Relaxed crystal structures

Bi2Ge2Te5 (P3m1), relaxed in r2SCAN+D4:
{"group": "P3m1", "cell": {"a": 4.288, "c": 17.926}, "sites": [["Te", "1a", 0, 0, 0], ["Ge", "1b", "1/3", "2/3", 0.0761], ["Te", "1c", "2/3", "1/3", 0.2004], ["Ge", "1a", 0, 0, 0.2777], ["Te", "1b", "1/3", "2/3", 0.4002], ["Bi", "1c", "2/3", "1/3", 0.501], ["Te", "1a", 0, 0, 0.6147], ["Bi", "1b", "1/3", "2/3", 0.7351], ["Te", "1c", "2/3", "1/3", 0.8326]]}

LiCuGe3Te4 (R3m), relaxed in r2SCAN+D4:
{"group": "R3m", "cell": {"a": 4.234, "c": 43.577}, "sites": [["Te", "3a", 0, 0, 0], ["Cu", "3a", 0, 0, 0.6893], ["Ge", "3a", 0, 0, 0.3834], ["Te", "3a", 0, 0, 0.7539], ["Ge", "3a", 0, 0, 0.1314], ["Te", "3a", 0, 0, 0.4998], ["Li", "3a", 0, 0, 0.8732], ["Te", "3a", 0, 0, 0.2483], ["Ge", "3a", 0, 0, 0.6164]]}

LiCuGe3Te4 (P3m1), relaxed in r2SCAN+D4:
{"group": "P3m1", "cell": {"a": 4.238, "c": 15.911}, "sites": [["Te", "1a", 0, 0, 0], ["Ge", "1b", "1/3", "2/3", 0.0879], ["Cu", "1b", "1/3", "2/3", 0.234], ["Te", "1c", "2/3", "1/3", 0.2705], ["Ge", "1a", 0, 0, 0.3965], ["Te", "1b", "1/3", "2/3", 0.4999], ["Li", "1c", "2/3", "1/3", 0.5818], ["Te", "1c", "2/3", "1/3", 0.7562], ["Ge", "1b", "1/3", "2/3", 0.8447]]}

Bi2Ge2Te5 (P3m1), relaxed in vdW-DF-cx:
{"group": "P3m1", "cell": {"a": 4.28, "c": 17.299}, "sites": [["Te", "1a", 0, 0, 0], ["Ge", "1b", "1/3", "2/3", 0.081], ["Te", "1c", "2/3", "1/3", 0.1998], ["Ge", "1a", 0, 0, 0.2822], ["Te", "1b", "1/3", "2/3", 0.398], ["Bi", "1c", "2/3", "1/3", 0.5047], ["Te", "1a", 0, 0, 0.621], ["Bi", "1b", "1/3", "2/3", 0.7463], ["Te", "1c", "2/3", "1/3", 0.8486]]}

Bi2Ge2Po2Te3 (P3m1), relaxed in r2SCAN+D4:
{"group": "P3m1", "cell": {"a": 4.336, "c": 17.875}, "sites": [["Te", "1a", 0, 0, 0], ["Ge", "1b", "1/3", "2/3", 0.0765], ["Po", "1c", "2/3", "1/3", 0.2054], ["Bi", "1a", 0, 0, 0.3108], ["Te", "1b", "1/3", "2/3", 0.4251], ["Ge", "1c", "2/3", "1/3", 0.5206], ["Te", "1a", 0, 0, 0.6094], ["Bi", "1b", "1/3", "2/3", 0.7299], ["Po", "1c", "2/3", "1/3", 0.8325]]}

Bi2Ge2PoTe4 (P3m1), relaxed in r2SCAN+D4:
{"group": "P3m1", "cell": {"a": 4.295, "c": 18.159}, "sites": [["Te", "1b", "1/3", "2/3", 0], ["Ge", "1a", 0, 0, 0.0767], ["Te", "1c", "2/3", "1/3", 0.2111], ["Bi", "1a", 0, 0, 0.3104], ["Te", "1b", "1/3", "2/3", 0.4232], ["Ge", "1c", "2/3", "1/3", 0.5187], ["Te", "1a", 0, 0, 0.6068], ["Bi", "1b", "1/3", "2/3", 0.7274], ["Po", "1c", "2/3", "1/3", 0.8294]]}

Bi2Ge2PoTe4 (P3m1), relaxed in vdW-DF-cx:
{"group": "P3m1", "cell": {"a": 4.309, "c": 17.198}, "sites": [["Te", "1a", 0, 0, 0], ["Bi", "1b", "1/3", "2/3", 0.1046], ["Te", "1c", "2/3", "1/3", 0.2239], ["Ge", "1a", 0, 0, 0.3215], ["Te", "1b", "1/3", "2/3", 0.4163], ["Ge", "1c", "2/3", "1/3", 0.5157], ["Te", "1a", 0, 0, 0.6085], ["Bi", "1b", "1/3", "2/3", 0.7326], ["Po", "1c", "2/3", "1/3", 0.841]]}

Bi2Ge2PoTe4 (R3m), relaxed in r2SCAN+D4:
{"group": "R3m", "cell": {"a": 4.297, "c": 54.046}, "sites": [["Te", "3a", 0, 0, 0], ["Ge", "3a", 0, 0, 0.6922], ["Te", "3a", 0, 0, 0.3998], ["Bi", "3a", 0, 0, 0.0997], ["Te", "3a", 0, 0, 0.8052], ["Ge", "3a", 0, 0, 0.1718], ["Te", "3a", 0, 0, 0.5346], ["Bi", "3a", 0, 0, 0.9085], ["Po", "3a", 0, 0, 0.2762]]}

Bi3GaPoTe4 (P3m1), relaxed in r2SCAN+D4:
{"group": "P3m1", "cell": {"a": 4.426, "c": 17.727}, "sites": [["Te", "1a", 0, 0, 0], ["Bi", "1b", "1/3", "2/3", 0.0964], ["Te", "1c", "2/3", "1/3", 0.2102], ["Ga", "1a", 0, 0, 0.2966], ["Te", "1b", "1/3", "2/3", 0.4062], ["Bi", "1c", "2/3", "1/3", 0.5055], ["Te", "1a", 0, 0, 0.6164], ["Bi", "1b", "1/3", "2/3", 0.7347], ["Po", "1c", "2/3", "1/3", 0.8362]]}

HfGePo2Te2 (Cm), relaxed in vdW-DF-cx:
{"group": "Cm", "cell": {"a": 15.965, "b": 4.021, "c": 11.062, "beta": 90.17}, "sites": [["Hf", "2a", 0.153, 0, 0], ["Hf", "2a", 0.8517, 0, 0.4997], ["Ge", "2a", 0.2732, 0, 0.1858], ["Ge", "2a", 0.7322, 0, 0.6848], ["Te", "2a", 0.1228, 0, 0.7289], ["Po", "2a", 0.8896, 0, 0.2245], ["Te", "2a", 0.2275, 0, 0.4246], ["Po", "2a", 0.7862, 0, 0.9275], ["Po", "2a", 0.4021, 0, 0.6975], ["Te", "2a", 0.6069, 0, 0.1874], ["Po", "2a", 0.4927, 0, 0.4664], ["Te", "2a", 0.5202, 0, 0.9661]]}

HfGeTe4 (Cmc21), relaxed in vdW-DF-cx:
{"group": "Cmc2_1", "cell": {"a": 3.964, "b": 15.782, "c": 10.928}, "sites": [["Hf", "4a", 0, 0.1506, 0], ["Ge", "4a", 0, 0.2717, 0.1875], ["Te", "4a", 0, 0.1165, 0.7278], ["Te", "4a", 0, 0.2214, 0.4262], ["Te", "4a", 0, 0.3987, 0.691], ["Te", "4a", 0, 0.4859, 0.4695]]}
